Relaxed surfaces of Ru3V (C2/m)

Miller indices refer to the conventional cell with roughly a = 4.7 Å, b = 2.8 Å, c = 16.8 Å, beta = 86.7°. A slab's termination, or an adsorbate's site, needn't be the most stable one. Unless it was free, the lattice is the bulk crystal's, which may come from another functional.

A (001) slab (6 Ru and 2 V atoms), relaxed in RPBE:
8
Lattice="2.7456 0 0 1.3469 2.3926 0 0 0 29.3692" pbc="T T F"
Ru 0.567 0.332 7.409
V 2.099 1.227 9.334
Ru 3.262 1.907 11.452
Ru 1.903 1.113 13.619
Ru 3.286 1.921 15.751
Ru 1.928 1.127 17.917
V 3.09 1.807 20.035
Ru 0.53 0.31 21.96

A (001) slab with CO added as an adsorbate (1 C, 1 O, 24 Ru and 8 V atoms), relaxed in RPBE with the first 24 atoms held:
34
Lattice="5.4912 0 0 2.6937 4.7851 0 0 0 29.3692" pbc="T T F"
Ru 0.567 0.332 6.159
Ru 3.313 0.332 6.159
Ru 1.914 2.724 6.159
Ru 4.66 2.724 6.159
V 2.099 1.227 8.084
V 4.845 1.227 8.084
V 3.446 3.62 8.084
V 6.192 3.62 8.084
Ru 3.262 1.907 10.202
Ru 6.008 1.907 10.202
Ru 4.609 4.3 10.202
Ru 7.354 4.3 10.202
Ru 1.903 1.113 12.369
Ru 4.649 1.113 12.369
Ru 3.25 3.505 12.369
Ru 5.996 3.505 12.369
Ru 3.286 1.921 14.501
Ru 6.032 1.921 14.501
Ru 4.633 4.314 14.501
Ru 7.379 4.314 14.501
Ru 1.928 1.127 16.667
Ru 4.673 1.127 16.667
Ru 3.274 3.519 16.667
Ru 6.02 3.519 16.667
V 2.997 2.014 18.764
V 5.745 2.013 18.767
V 4.347 4.4 18.812
V 7.102 4.424 18.764
Ru 3.247 0.357 20.698
Ru 1.85 2.753 20.681
Ru 4.595 2.753 20.704
Ru 0.439 0.39 20.948
C 0.804 0.236 22.818
O 1.013 0.145 23.96

A (001) slab with CO added as an adsorbate (1 C, 1 O, 24 Ru and 8 V atoms), relaxed in RPBE with the first 24 atoms held:
34
Lattice="5.4912 0 0 2.6937 4.7851 0 0 0 29.3692" pbc="T T F"
Ru 0.567 0.332 6.159
Ru 3.313 0.332 6.159
Ru 1.914 2.724 6.159
Ru 4.66 2.724 6.159
V 2.099 1.227 8.084
V 4.845 1.227 8.084
V 3.446 3.62 8.084
V 6.192 3.62 8.084
Ru 3.262 1.907 10.202
Ru 6.008 1.907 10.202
Ru 4.609 4.3 10.202
Ru 7.354 4.3 10.202
Ru 1.903 1.113 12.369
Ru 4.649 1.113 12.369
Ru 3.25 3.505 12.369
Ru 5.996 3.505 12.369
Ru 3.286 1.921 14.501
Ru 6.032 1.921 14.501
Ru 4.633 4.314 14.501
Ru 7.379 4.314 14.501
Ru 1.928 1.127 16.667
Ru 4.673 1.127 16.667
Ru 3.274 3.519 16.667
Ru 6.02 3.519 16.667
V 5.749 1.994 18.704
V 3.007 2.001 18.833
V 4.378 4.389 18.8
V 7.127 4.363 18.829
Ru 3.251 0.43 20.731
Ru 0.529 0.438 20.785
Ru 4.64 2.817 20.777
Ru 1.809 2.825 20.892
C 3.05 3.497 22.28
O 3.374 3.678 23.411

A (001) slab (24 Ru and 8 V atoms), relaxed in RPBE with the first 24 atoms held:
32
Lattice="5.4912 0 0 2.6937 4.7851 0 0 0 29.3692" pbc="T T F"
Ru 0.567 0.332 6.159
Ru 3.313 0.332 6.159
Ru 1.914 2.724 6.159
Ru 4.66 2.724 6.159
V 2.099 1.227 8.084
V 4.845 1.227 8.084
V 3.446 3.62 8.084
V 6.192 3.62 8.084
Ru 3.262 1.907 10.202
Ru 6.008 1.907 10.202
Ru 4.609 4.3 10.202
Ru 7.354 4.3 10.202
Ru 1.903 1.113 12.369
Ru 4.649 1.113 12.369
Ru 3.25 3.505 12.369
Ru 5.996 3.505 12.369
Ru 3.286 1.921 14.501
Ru 6.032 1.921 14.501
Ru 4.633 4.314 14.501
Ru 7.379 4.314 14.501
Ru 1.928 1.127 16.667
Ru 4.673 1.127 16.667
Ru 3.274 3.519 16.667
Ru 6.02 3.519 16.667
V 2.95 2.038 18.782
V 5.696 2.038 18.786
V 4.298 4.431 18.788
V 7.043 4.43 18.786
Ru 0.394 0.427 20.729
Ru 3.143 0.429 20.727
Ru 1.745 2.818 20.725
Ru 4.486 2.817 20.727
